Relaxed structures from a DFT study of these cases:
- solid Zr(C6H6NO)2(NMe2)2 (C6H6NO has SMILES Cc1cccc([O-])n1); molecular crystal, 2 formula units per primitive cell, hypothetical packing copied from the Ti analogue
- gaseous Zr(C6H6NO)2(NMe2)2 (C6H6NO has SMILES Cc1cccc([O-])n1); 2 formula units per primitive cell, hypothetical packing copied from the Ti analogue

They can include metastable forms, forms that only their symmetry keeps from distorting, and reference structures, such as a clean host or a free molecule. Many lattices were held, and may come from another functional.

The crystal (ZrC16H24N4O2), relaxed in rev-vdW-DF2 with the lattice free:
{"group": "P-1", "cell": {"a": 8.994, "b": 9.486, "c": 12.249, "alpha": 83.84, "beta": 76.75, "gamma": 61.8}, "sites": [["C", "2i", 0.0027, 0.091, 0.3137], ["C", "2i", 0.0355, 0.2033, 0.2422], ["C", "2i", 0.0578, 0.6413, 0.2315], ["C", "2i", 0.0952, 0.6721, 0.803], ["C", "2i", 0.1641, 0.8928, 0.6595], ["C", "2i", 0.2136, 0.0064, 0.5853], ["C", "2i", 0.2433, 0.427, 0.5413], ["C", "2i", 0.2516, 0.492, 0.0679], ["C", "2i", 0.2603, 0.662, 0.7724], ["C", "2i", 0.2698, 0.8915, 0.0066], ["C", "2i", 0.2962, 0.6327, 0.4312], ["C", "2i", 0.3236, 0.1235, 0.9225], ["C", "2i", 0.356, 0.9652, 0.9172], ["C", "2i", 0.4007, 0.1879, 0.8328], ["C", "2i", 0.4648, 0.0641, 0.262], ["C", "2i", 0.4942, 0.9046, 0.2614], ["H", "2i", 0.039, 0.654, 0.3225], ["H", "2i", 0.0453, 0.7559, 0.1905], ["H", "2i", 0.0499, 0.3752, 0.784], ["H", "2i", 0.0736, 0.5831, 0.8589], ["H", "2i", 0.1051, 0.5113, 0.5712], ["H", "2i", 0.1056, 0.9923, 0.3486], ["H", "2i", 0.1151, 0.0841, 0.537], ["H", "2i", 0.1569, 0.4618, 0.0452], ["H", "2i", 0.1614, 0.7238, 0.4627], ["H", "2i", 0.1645, 0.1938, 0.2225], ["H", "2i", 0.1851, 0.8617, 0.9719], ["H", "2i", 0.1912, 0.9737, 0.0777], ["H", "2i", 0.2329, 0.0833, 0.6362], ["H", "2i", 0.2375, 0.6039, 0.0232], ["H", "2i", 0.2381, 0.1956, 0.9962], ["H", "2i", 0.2567, 0.3062, 0.5369], ["H", "2i", 0.3126, 0.427, 0.6056], ["H", "2i", 0.3374, 0.9412, 0.5269], ["H", "2i", 0.3377, 0.6676, 0.3448], ["H", "2i", 0.3644, 0.7793, 0.0384], ["H", "2i", 0.3774, 0.6393, 0.4844], ["H", "2i", 0.3782, 0.3115, 0.8362], ["H", "2i", 0.3814, 0.397, 0.0337], ["H", "2i", 0.4362, 0.8574, 0.3342], ["N", "2i", 0.2245, 0.5079, 0.1884], ["N", "2i", 0.2911, 0.7699, 0.7018], ["N", "2i", 0.3095, 0.4733, 0.432], ["N", "2i", 0.4645, 0.8732, 0.8275], ["O", "2i", 0.3707, 0.1664, 0.3454], ["O", "2i", 0.4, 0.5507, 0.8068], ["Zr", "2i", 0.4152, 0.368, 0.2776]]}

A free molecule (16 C, 24 H, 4 N, 2 O and 1 Zr atoms), relaxed in rev-vdW-DF2:
47
pbc="F F F"
H 0.479 3.207 -3.732
H 2.859 -2.878 -2.736
H -1.741 2.336 -4.493
H 4.728 -1.928 -1.368
H -3.038 0.766 -3.01
H 4.198 -0.49 0.631
H 2.165 3.38 -1.96
H 2.435 1.744 -1.297
H 1.631 2.963 -0.3
H -0.401 -3.272 -1.663
H 0.48 -3.025 -3.194
H -0.545 -1.726 -2.513
H -0.032 3.461 2.585
H 1.203 2.159 2.621
H 0.069 2.367 3.99
H -2.317 1.649 3.672
H -2.803 1.002 2.08
H -2.472 2.745 2.263
H -1.229 -3.744 1.439
H -1.846 -2.664 0.148
H -2.862 -3.027 1.566
H -2.377 -1.961 3.706
H -0.938 -0.902 3.851
H -0.739 -2.672 3.712
O -2.058 -0.007 -0.594
O 1.629 0.052 1.319
C -0.098 2.529 -3.101
C 2.649 -2.265 -1.86
C -1.341 2.036 -3.521
C 3.691 -1.727 -1.089
C 0.401 2.142 -1.858
C 1.329 -2.007 -1.495
C -2.069 1.17 -2.717
C 3.417 -0.937 0.016
N -0.746 1.491 2.242
N -1.268 -1.667 1.915
N -0.311 1.31 -1.073
N 1.061 -1.254 -0.408
C 1.731 2.592 -1.331
C 0.157 -2.537 -2.266
C 0.166 2.411 2.886
C -2.141 1.735 2.579
C -1.821 -2.826 1.237
C -1.334 -1.804 3.36
C -1.512 0.818 -1.473
C 2.064 -0.705 0.335
Zr -0.503 -0.039 0.903
